Relaxed crystal structures

Ru5Si3 (P4/mmm), relaxed in r2SCAN:
{"group": "P4/mmm", "cell": {"a": 2.877, "c": 12.291}, "sites": [["Ru", "1a", 0, 0, 0], ["Si", "2h", 0.5, 0.5, 0.1211], ["Ru", "2g", 0, 0, 0.2326], ["Ru", "2h", 0.5, 0.5, 0.3868], ["Si", "1b", 0, 0, 0.5]]}
